Relaxed structures: P21/c TlAsS2(001) on F-43m InP(100)

1 cell of TlAsS2(001) on 4 of InP(100), with [100] along [001]; the film is strained by +3.6% and −3.6% in the plane and +0.5% along its normal. The learned potential PET-MAD placed the film on the substrate, for up to three pairs of terminations. DFT then relaxed up to 6 Å on each side of the interface, with the rest of the substrate held and the rest of the film rigid, and the same atoms of each slab alone.

The interface (16 As, 32 In, 32 P, 32 S and 16 Tl atoms), relaxed in r2SCAN+rVV10:
128
Lattice="4.162 4.162 0 -8.3241 8.3241 0 0 0 60.48" pbc="T T F"
In -0.001 0.005 7.287
In -4.163 4.167 7.287
P 0.001 2.387 7.495
P 0.001 5.946 7.493
P -4.161 6.549 7.495
P -4.161 10.108 7.493
In -2.08 6.242 9.048
In 2.078 6.243 9.049
In -6.242 10.404 9.048
In -2.084 10.405 9.049
P -2.088 4.161 10.536
P 2.088 4.16 10.536
P -6.25 8.323 10.536
P -2.074 8.322 10.536
In 0 0 12
In -4.162 4.162 12
In 0 4.162 12
In -4.162 8.324 12
P 0 2.081 13.471
P -4.162 6.243 13.471
P 0 6.243 13.471
P -4.162 10.405 13.471
In -2.081 2.081 14.943
In 2.081 2.081 14.943
In -6.243 6.243 14.943
In -2.081 6.243 14.943
P -2.081 4.162 16.414
P 2.081 4.162 16.414
P -6.243 8.324 16.414
P -2.081 8.324 16.414
In 0 0 17.886
In -4.162 4.162 17.886
In 0 4.162 17.886
In -4.162 8.324 17.886
P 0 2.081 19.357
P -4.162 6.243 19.357
P 0 6.243 19.357
P -4.162 10.405 19.357
In -2.081 2.081 20.829
In 2.081 2.081 20.829
In -6.243 6.243 20.829
In -2.081 6.243 20.829
P -2.081 4.162 22.3
P 2.081 4.162 22.3
P -6.243 8.324 22.3
P -2.081 8.324 22.3
In 0 0 23.772
In -4.162 4.162 23.772
In 0 4.162 23.772
In -4.162 8.324 23.772
P 0.061 2.08 25.249
P 0.006 6.231 25.24
P -4.201 6.257 25.221
P -4.162 10.407 25.256
In -2.034 2.034 26.682
In -2.125 6.293 26.66
In -6.249 6.376 26.744
In -6.204 10.388 26.803
P -2.356 4.154 28.126
P -1.894 8.376 28.163
P 2.385 4.178 28.329
P -6.512 8.348 28.382
In -0.002 4.283 28.725
In -4.168 8.361 29.095
Tl -0.219 7.076 30.046
Tl -0.976 2.253 31.038
S -3.064 4.92 31.38
As -2.21 10.4 31.474
S -3.609 8.649 31.603
S 1.207 4.405 32.001
S -7.802 7.971 32.001
As -5.638 10.921 32.173
As -3.604 4.71 33.481
S -5.549 6.051 33.623
S -0.595 6.87 33.583
S -1.25 2.427 34.021
As 1.092 5.369 34.129
S -5.694 10.575 34.332
Tl -3.739 8.404 34.687
Tl -7.742 8.604 35.209
Tl -1.372 4.516 36.449
Tl -1.192 8.867 37.028
S 0.809 6.613 37.297
As 2.316 3.586 37.458
S 0.511 2.361 37.632
S -4.246 10.44 37.828
S -3.521 7.02 38.015
As -5.377 8.434 38.178
As 0.861 6.328 39.461
S 2.272 4.49 39.629
S -1.16 5.232 39.811
S -1.389 8.779 40.023
As -2.635 6.982 40.181
S -5.688 8.49 40.334
Tl 0.397 2.194 40.614
Tl -3.558 10.675 41.191
Tl -3.46 4.537 42.438
Tl 0.916 4.719 43.018
S -1.335 6.732 43.292
As -4.373 8.23 43.455
S -5.624 6.439 43.609
S -5.85 9.987 43.814
S -0.957 2.414 44.003
As 0.453 0.569 44.167
As -1.638 6.787 45.449
S -3.495 8.194 45.623
S -2.767 4.78 45.802
S 0.809 4.547 45.997
As -0.998 3.324 46.166
S -7.813 8.607 46.332
Tl -5.821 6.345 46.601
Tl -5.637 10.709 47.18
Tl 0.721 6.526 48.484
Tl -3.308 6.616 49.044
S -1.249 4.456 49.364
As 0.275 1.499 49.565
S 2.644 4.407 49.675
S -6.278 8.319 49.965
S -1.528 8.981 49.957
As -3.299 10.491 50.168
As -1.318 4.171 51.528
S 0.188 2.371 51.723
S 0.866 7.129 51.728
S -3.479 6.439 52.074
As -0.627 8.839 52.129
S -3.641 10.448 52.327
Tl 2.47 4.234 52.71
Tl -5.499 8.265 53.157

The strained slab of P21/c TlAsS2(001) alone (16 As, 32 S and 16 Tl atoms), relaxed in r2SCAN+rVV10:
64
Lattice="4.162 4.162 0 -8.3241 8.3241 0 0 0 35.84" pbc="T T F"
Tl -1.396 6.871 6.629
Tl -1.06 2.589 7.116
S -3.236 4.674 7.423
As -2.152 10.437 7.594
S -3.464 8.677 7.673
S 1.213 4.445 8.023
S -7.792 8.003 7.99
As -5.616 10.949 8.223
As -3.609 4.656 9.566
S -5.406 6.143 9.758
S -0.643 6.806 9.781
S -1.241 2.424 10.067
As 1.129 5.319 10.171
S -5.666 10.633 10.381
Tl -3.618 8.494 10.704
Tl -7.671 8.604 11.255
Tl -1.279 4.424 12.552
Tl -1.099 8.775 13.13
S 0.901 6.521 13.399
As 2.409 3.494 13.561
S 0.604 2.268 13.735
S -4.153 10.347 13.931
S -3.428 6.928 14.117
As -5.284 8.342 14.28
As 0.954 6.236 15.563
S 2.365 4.398 15.731
S -1.067 5.14 15.913
S -1.296 8.686 16.125
As -2.542 6.89 16.283
S -5.595 8.398 16.437
Tl 0.49 2.101 16.716
Tl -3.465 10.583 17.293
Tl -3.367 4.444 18.54
Tl 1.009 4.627 19.12
S -1.242 6.639 19.394
As -4.281 8.137 19.557
S -5.531 6.347 19.711
S -5.757 9.895 19.916
S -0.864 2.322 20.105
As -7.778 8.801 20.27
As -1.545 6.694 21.552
S -3.402 8.102 21.726
S -2.674 4.688 21.904
S 0.902 4.455 22.099
As -0.905 3.232 22.268
S -7.72 8.514 22.435
Tl -5.728 6.253 22.703
Tl -5.544 10.617 23.283
Tl 0.813 6.433 24.587
Tl -3.215 6.524 25.146
S -1.156 4.364 25.467
As 0.368 1.407 25.667
S 2.737 4.315 25.778
S -6.186 8.226 26.067
S -1.435 8.889 26.059
As -3.206 10.399 26.27
As -1.225 4.079 27.63
S 0.281 2.279 27.825
S 0.958 7.037 27.83
S -3.386 6.347 28.176
As -0.534 8.747 28.232
S -3.548 10.356 28.429
Tl 2.563 4.142 28.812
Tl -5.406 8.173 29.259

The interface (16 As, 32 In, 32 P, 32 S and 16 Tl atoms), relaxed in r2SCAN+rVV10:
128
Lattice="4.162 4.162 0 -8.3241 8.3241 0 0 0 60.48" pbc="T T F"
P 0.004 6.188 6.595
P -4.158 10.35 6.595
In -1.606 6.25 8.417
In 1.603 6.253 8.427
In -5.768 10.412 8.417
In -2.56 10.415 8.427
P -2.086 4.17 9.829
P 2.081 4.167 9.825
P -6.248 8.332 9.829
P -2.081 8.329 9.825
In -0.003 0.025 11.324
In -0.002 4.137 11.32
In -4.165 4.187 11.324
In -4.164 8.3 11.32
P 0 2.081 12.788
P -4.162 6.243 12.788
P 0 6.243 12.788
P -4.162 10.405 12.788
In -2.081 2.081 14.26
In 2.081 2.081 14.26
In -6.243 6.243 14.26
In -2.081 6.243 14.26
P -2.081 4.162 15.731
P 2.081 4.162 15.731
P -6.243 8.324 15.731
P -2.081 8.324 15.731
In 0 0 17.203
In -4.162 4.162 17.203
In 0 4.162 17.203
In -4.162 8.324 17.203
P 0 2.081 18.674
P -4.162 6.243 18.674
P 0 6.243 18.674
P -4.162 10.405 18.674
In -2.081 2.081 20.146
In 2.081 2.081 20.146
In -6.243 6.243 20.146
In -2.081 6.243 20.146
P -2.081 4.162 21.617
P 2.081 4.162 21.617
P -6.243 8.324 21.617
P -2.081 8.324 21.617
In 0 0 23.089
In -4.162 4.162 23.089
In 0 4.162 23.089
In -4.162 8.324 23.089
P 0 2.081 24.56
P -4.162 6.243 24.56
P 0 6.243 24.56
P -4.162 10.405 24.56
In -2.058 2.124 26.008
In -2.116 6.215 26.004
In -6.246 6.255 26.066
In -6.221 10.417 26.067
P -2.126 4.171 27.497
P 2.046 4.229 27.508
P -2.141 8.277 27.484
P -6.178 8.334 27.593
In -0.023 0.474 28.858
In -0.063 7.764 28.895
In -0.095 4.805 28.958
In -4.087 7.875 29.06
P 0.735 2.634 30.017
P -4.11 5.705 30.374
S -3.796 11.874 31.198
S -3.108 8.595 31.561
As -5.77 6.099 31.918
Tl -1.412 6.133 31.865
Tl -0.543 2.01 32.093
S -2.764 3.366 32.094
As -5.315 10.52 32.254
S 1.543 4.042 32.725
S -4.719 5.264 34.04
As -2.963 3.821 34.242
S -4.592 10.402 34.401
S -0.438 1.671 34.699
As 1.917 4.49 34.91
S 0.136 6.065 34.926
Tl -3.025 7.95 34.955
Tl -6.612 8.124 35.651
Tl -0.537 3.753 37.098
Tl -0.357 8.104 37.676
S 1.644 5.85 37.945
As -5.173 11.147 38.107
S 1.346 1.598 38.28
S -3.411 9.676 38.477
S -2.686 6.257 38.663
As -4.542 7.671 38.826
As 1.696 5.565 40.109
S 3.108 3.727 40.277
S -0.325 4.469 40.459
S -0.554 8.015 40.671
As -1.8 6.219 40.829
S -4.853 7.727 40.983
Tl 1.232 1.431 41.262
Tl -2.723 9.912 41.839
Tl -2.625 3.774 43.086
Tl 1.751 3.956 43.666
S -0.5 5.968 43.94
As -3.538 7.466 44.103
S -4.789 5.676 44.257
S -5.015 9.224 44.462
S -0.122 1.651 44.651
As -7.036 8.13 44.816
As -0.803 6.023 46.098
S -2.66 7.431 46.271
S -1.931 4.017 46.45
S 1.644 3.784 46.645
As -0.163 2.561 46.814
S -6.978 7.843 46.981
Tl -4.986 5.582 47.249
Tl -4.802 9.946 47.829
Tl 1.556 5.763 49.132
Tl -2.473 5.853 49.692
S -0.414 3.693 50.013
As -7.214 9.06 50.213
S 3.479 3.644 50.323
S -5.443 7.556 50.613
S -0.693 8.218 50.605
As -2.463 9.728 50.816
As -0.483 3.408 52.176
S 1.023 1.608 52.371
S 1.701 6.366 52.376
S -2.644 5.676 52.722
As 0.208 8.076 52.777
S -2.806 9.685 52.975
Tl 3.305 3.471 53.358
Tl -4.664 7.502 53.805
